Relaxed surfaces of Ba4Pb2Ga3Ta3O18 (Imm2)

Miller indices refer to the conventional cell with roughly a = 24.1 Å, b = 5.7 Å, c = 5.7 Å. A slab's termination, or an adsorbate's site, needn't be the most stable one. Unless it was free, the lattice is the bulk crystal's, which may come from another functional.

A (100) slab (4 Ba, 3 Ga, 18 O, 2 Pb and 3 Ta atoms), relaxed in r2SCAN:
30
Lattice="5.6743 0 0 0 5.68 0 0 0 27.8545" pbc="T T F"
O 0 0.153 7.925
Pb 0 2.398 8.076
Ta 0 5.538 9.747
O 1.389 1.6 9.769
O 4.285 1.6 9.769
O 1.436 4.268 9.869
O 4.239 4.268 9.869
Ga 2.837 2.862 10.04
Ba 2.837 0.047 11.847
O 0 0.071 11.838
Ba 0 2.827 11.903
O 2.837 2.874 11.943
Ga 0 0.033 13.927
O 1.435 1.47 13.927
O 4.239 1.47 13.927
Ta 2.837 2.883 13.927
O 1.433 4.296 13.927
O 4.241 4.296 13.927
O 2.837 2.874 15.912
Ba 2.837 0.047 16.008
O 0 0.071 16.017
Ba 0 2.827 15.951
Ga 2.837 2.862 17.815
O 1.436 4.268 17.985
O 4.239 4.268 17.985
O 1.389 1.6 18.086
O 4.285 1.6 18.086
Ta 0 5.538 18.108
Pb 0 2.398 19.778
O 0 0.153 19.93

A (100) slab (4 Ba, 3 Ga, 18 O, 2 Pb and 3 Ta atoms), relaxed in r2SCAN with the first 10 atoms held:
30
Lattice="5.6743 0 0 0 5.68 0 0 0 25.8769" pbc="T T F"
O 0 0.023 11.926
Ba 2.837 0.015 11.9
Ba 0 2.862 11.901
O 2.837 2.859 11.883
Ta 0 0.022 13.927
O 1.41 1.434 13.927
O 4.264 1.434 13.927
Ga 2.837 2.859 13.927
O 1.411 4.29 13.927
O 4.263 4.29 13.927
O 0 0.123 7.942
Pb 0 2.303 7.921
O 2.837 2.983 7.916
Pb 2.837 5.288 7.982
Ga 0 5.606 9.844
O 1.385 1.523 9.858
O 4.289 1.523 9.858
Ta 2.837 2.823 9.853
O 1.486 4.357 9.881
O 4.188 4.357 9.881
O 0 0.021 15.927
Ba 2.837 0.021 16.039
Ba 0 2.862 16.038
O 2.837 2.86 15.999
Ga 0 0.02 17.871
Ta 2.837 2.86 17.889
O 1.436 1.458 17.989
O 4.238 1.458 17.989
O 1.436 4.263 17.989
O 4.239 4.263 17.989

A (011) slab (12 Ba, 9 Ga, 54 O, 6 Pb and 9 Ta atoms), relaxed in r2SCAN with the first 30 atoms held:
90
Lattice="8.0287 0 0 -4.0143 12.0293 0 0 0 25.8704" pbc="T T F"
Ta 0.02 0 11.934
O 2.015 0 11.934
Ga 4.032 0 11.932
O 6.052 0 11.934
O 0.02 2.002 11.935
O 4.032 2.045 11.932
Ga 0 4.036 11.914
Ta 4.021 4.05 11.921
Ta 0.007 7.98 11.921
Ga 4.014 7.993 11.914
O 0.018 9.985 11.932
O 4.034 10.028 11.935
O 2.042 4.045 11.952
O 6.035 4.042 11.953
O 0.062 6.002 11.976
O 4.076 6.027 11.976
O -1.973 7.984 11.952
O 2.021 7.988 11.953
Pb 1.912 6.015 13.825
Pb 5.927 6.014 13.825
O 0.022 0 13.93
Ba 2.028 2.026 13.941
Ba 6.038 2.027 13.936
O 4.055 4.042 13.935
O 0.04 7.988 13.935
Ba -1.986 10.003 13.941
Ba 2.024 10.003 13.936
O 4.036 0 13.952
O 0.039 4.045 13.956
O 4.054 7.984 13.956
O 0.015 2.044 7.83
O 4.029 9.986 7.83
O 2.044 0 7.871
O 6.015 0 7.87
O 4.029 1.986 7.856
O 1.997 4.055 7.882
O 6.062 4.057 7.885
O 0.018 6.018 7.942
O 4.032 6.012 7.942
O -2.017 7.974 7.882
O 2.047 7.972 7.885
O 0.014 10.043 7.856
Ga 0.016 0 8
Ta 4.03 0 7.974
Ta 0.015 3.965 8.001
Ga 4.023 3.971 8.017
Ga 0.009 8.059 8.017
Ta 4.03 8.064 8.001
Pb 2.004 6.026 9.541
Pb 6.018 6.004 9.541
O 0.017 0 9.91
O 4.031 0 9.857
Ba 2.036 2.01 9.897
Ba 6.024 2.01 9.898
O 0.018 3.954 9.86
O 4.034 3.986 9.918
O 0.019 8.043 9.918
O 4.032 8.075 9.86
Ba -1.979 10.02 9.897
Ba 2.01 10.02 9.898
O 0.012 2.033 15.934
O 4.052 1.986 15.932
O 2.03 3.959 15.946
O -1.984 8.071 15.946
O 0.038 10.043 15.932
O 4.026 9.996 15.934
Ga 0.045 0 16.05
O 2.051 0 15.964
Ta 4.035 0 15.984
O 6.034 0 15.968
Ta 0.04 4.044 15.993
Ga 3.978 3.988 15.961
O 6.078 4.08 15.969
O 0.145 6.042 16.038
O 4.16 5.987 16.038
O 2.063 7.949 15.969
Ga -0.036 8.041 15.961
Ta 4.055 7.985 15.993
O 4.043 0 17.939
Ba 6.109 1.968 17.912
Ba 2.043 2.074 17.937
O 0.016 3.922 17.921
O 4.169 3.906 17.918
Pb 5.555 5.645 17.874
Pb 1.541 6.385 17.874
O 0.155 8.123 17.918
O 4.031 8.107 17.921
Ba -1.972 9.956 17.937
Ba 2.094 10.061 17.912
O 0.055 0 17.976

A (211) slab (12 Ba, 9 Ga, 54 O, 6 Pb and 9 Ta atoms), relaxed in r2SCAN with the first 34 atoms held:
90
Lattice="8.0287 0 0 -0.004 12.6814 0 0 0 27.2265" pbc="T T F"
O 0.036 3.195 11.711
O 4.05 3.192 11.732
O 0.016 9.507 11.708
O 4.028 9.467 11.692
Pb 1.908 5.101 12.231
Pb 5.923 5.103 12.231
Ta 0.016 11.406 12.341
O 2.011 11.406 12.341
Ga 4.028 11.406 12.339
O 6.048 11.406 12.341
O 0.02 0.623 12.975
O 4.032 0.665 12.986
O 0.035 6.928 12.978
O 4.051 6.939 12.96
Ga 0 2.559 13.6
O 2.042 2.556 13.638
Ta 4.021 2.57 13.611
O 6.035 2.552 13.638
Ba 2.024 8.849 13.603
Ba 6.034 8.849 13.599
O 0.018 10.774 14.234
O 0.062 4.404 14.281
O 4.076 4.428 14.289
O 4.032 10.767 14.255
Ba 2.028 0.011 14.886
Ba 6.038 0.013 14.882
Ta 0.007 6.298 14.855
O 2.021 6.295 14.887
Ga 4.014 6.313 14.853
O 6.056 6.292 14.885
O 0.039 1.922 15.54
O 4.055 1.925 15.519
O 0.018 8.196 15.5
O 4.034 8.236 15.516
O 3.997 11.123 7.815
O 8.019 4.885 8.099
O 1.912 0.045 8.537
O 6.133 0.018 8.51
Ta 4.089 0.057 8.634
Pb 6.152 6.362 8.748
Pb 1.638 6.453 8.668
Ga 0.03 0.275 8.787
O 4.063 2.018 9.12
O 7.981 2.04 9.19
O 8.011 8.045 9.157
O 4.07 8.275 9.252
Ba 6.013 10.037 9.598
Ba 2.073 10.084 9.569
Ta 0.037 3.871 9.7
O 2.028 3.883 9.802
O 6.028 4.051 9.841
Ga 4 3.763 9.914
O 3.988 5.678 10.326
O 0.002 11.982 10.394
O 4.043 12.099 10.396
O 0.164 5.728 10.566
O 6.036 7.459 11
O 2.025 7.6 11.03
Ta 3.983 7.578 11.01
Ba 2.013 1.348 11.089
Ba 6.061 1.369 11.124
Ga 0.001 7.623 11.105
Pb 1.79 3.617 15.96
O 6.019 10.133 16.143
Ga 0.002 10.083 16.191
O 2.053 10.143 16.152
Ta 4.045 10.101 16.183
Pb 6.026 3.574 16.348
O 0.005 12.021 16.718
O 3.958 5.699 16.841
O 0.114 5.773 16.781
O 4.064 12.034 16.944
Ga 4.003 1.329 17.315
O 6.036 1.187 17.44
O 2.065 1.067 17.471
Ba 1.973 7.656 17.49
Ta 0.038 1.145 17.611
Ba 5.979 7.504 17.614
O 0.13 3.028 17.967
O 4.028 9.524 18.024
O 0.019 9.536 18.059
O 4.061 3.031 18.195
Ga 0.015 4.78 18.384
Ta 3.794 4.961 18.545
O 6.236 5.004 18.569
Ba 1.944 11.285 18.64
Ba 6.137 11.272 18.633
O 1.866 5.083 18.781
O 0.011 0.282 19.247
O 4.163 6.439 19.516
